Relaxed surfaces of HfCa3Se2P2 (Cmmm)

Miller indices refer to the conventional cell with roughly a = 11.5 Å, b = 8.0 Å, c = 4.0 Å. A slab's termination, or an adsorbate's site, needn't be the most stable one. Unless it was free, the lattice is the bulk crystal's, which may come from another functional.

A (021) slab (12 Ca, 4 Hf, 8 P and 8 Se atoms), relaxed in r2SCAN+rVV10:
32
Lattice="8.0725 0 0 -0.0991 8.0719 0 0 0 23.8166" pbc="T T F"
Se 7.965 4.211 7.446
Se 4.113 8.016 7.446
Ca 6.1 2.072 7.593
Ca 1.997 6.125 7.593
P 7.881 7.978 7.643
Ca 2.05 2.076 7.769
P 4.174 4.225 7.859
Hf 6.087 6.162 8.002
Ca 4.139 0.133 10.437
Ca 0.082 4.141 10.437
Hf 4.052 4.102 10.441
Ca 0.126 0.128 10.485
Se 6.068 2.217 10.494
Se 2.142 6.095 10.494
P 5.992 6.066 10.462
P 2.211 2.238 10.623
P 4.048 4.098 13.193
Se 4.117 0.241 13.323
Se 0.191 4.12 13.323
Ca 6.133 6.209 13.331
P 0.267 0.27 13.355
Hf 2.207 2.234 13.376
Ca 6.177 2.196 13.379
Ca 2.12 6.204 13.379
Hf 0.172 0.174 15.815
P 2.085 2.111 15.957
Ca 4.209 4.261 16.048
Ca 4.262 0.212 16.224
Ca 0.159 4.265 16.224
P 6.351 6.43 16.173
Se 6.367 2.125 16.371
Se 2.047 6.392 16.371

A (021) slab with CO added as an adsorbate (1 C, 12 Ca, 4 Hf, 1 O, 8 P and 8 Se atoms), relaxed in r2SCAN+rVV10 with the first 16 atoms held:
34
Lattice="8.0725 0 0 -0.0991 8.0719 0 0 0 23.8166" pbc="T T F"
Se 7.965 4.211 6.196
Se 4.113 8.016 6.196
Ca 6.1 2.072 6.343
Ca 1.997 6.125 6.343
P 7.881 7.978 6.393
Ca 2.05 2.076 6.519
P 4.174 4.225 6.609
Hf 6.087 6.162 6.752
Ca 0.126 0.128 9.235
Ca 4.139 0.133 9.187
Se 6.068 2.217 9.244
Ca 0.082 4.141 9.187
Hf 4.052 4.102 9.191
Se 2.142 6.095 9.244
P 5.992 6.066 9.212
P 2.211 2.238 9.373
P 4.036 4.086 11.945
Se 4.104 0.222 12.08
P 0.264 0.268 12.1
Hf 2.161 2.187 12.134
Ca 6.165 2.178 12.128
Se 0.172 4.106 12.08
Ca 2.102 6.192 12.128
Ca 6.121 6.196 12.067
Hf 0.108 0.11 14.619
P 2.116 2.14 14.709
Ca 4.177 4.229 14.787
P 6.321 6.398 14.933
Ca 4.236 0.202 14.966
Ca 0.152 4.238 14.966
Se 6.337 2.121 15.135
Se 2.043 6.362 15.136
C 0.561 0.559 16.85
O 0.788 0.785 17.939

A (021) slab with CO added as an adsorbate (1 C, 12 Ca, 4 Hf, 1 O, 8 P and 8 Se atoms), relaxed in r2SCAN+rVV10 with the first 16 atoms held:
34
Lattice="8.0725 0 0 -0.0991 8.0719 0 0 0 23.8166" pbc="T T F"
Se 7.965 4.211 6.196
Se 4.113 8.016 6.196
Ca 6.1 2.072 6.343
Ca 1.997 6.125 6.343
P 7.881 7.978 6.393
Ca 2.05 2.076 6.519
P 4.174 4.225 6.609
Hf 6.087 6.162 6.752
Ca 0.126 0.128 9.235
Ca 4.139 0.133 9.187
Se 6.068 2.217 9.244
Ca 0.082 4.141 9.187
Hf 4.052 4.102 9.191
Se 2.142 6.095 9.244
P 5.992 6.066 9.212
P 2.211 2.238 9.373
P 4.046 4.098 11.945
Se 4.113 0.235 12.071
P 0.263 0.268 12.105
Hf 2.205 2.238 12.12
Ca 6.174 2.194 12.132
Se 0.186 4.116 12.068
Ca 2.113 6.201 12.132
Ca 6.135 6.204 12.079
Hf 0.175 0.183 14.559
P 2.087 2.11 14.693
Ca 4.199 4.254 14.795
P 6.348 6.438 14.918
Ca 4.256 0.213 14.972
Ca 0.158 4.254 14.997
Se 6.358 2.122 15.129
Se 2.04 6.403 15.136
C 7.804 5.064 17.463
O 7.576 5.557 18.453
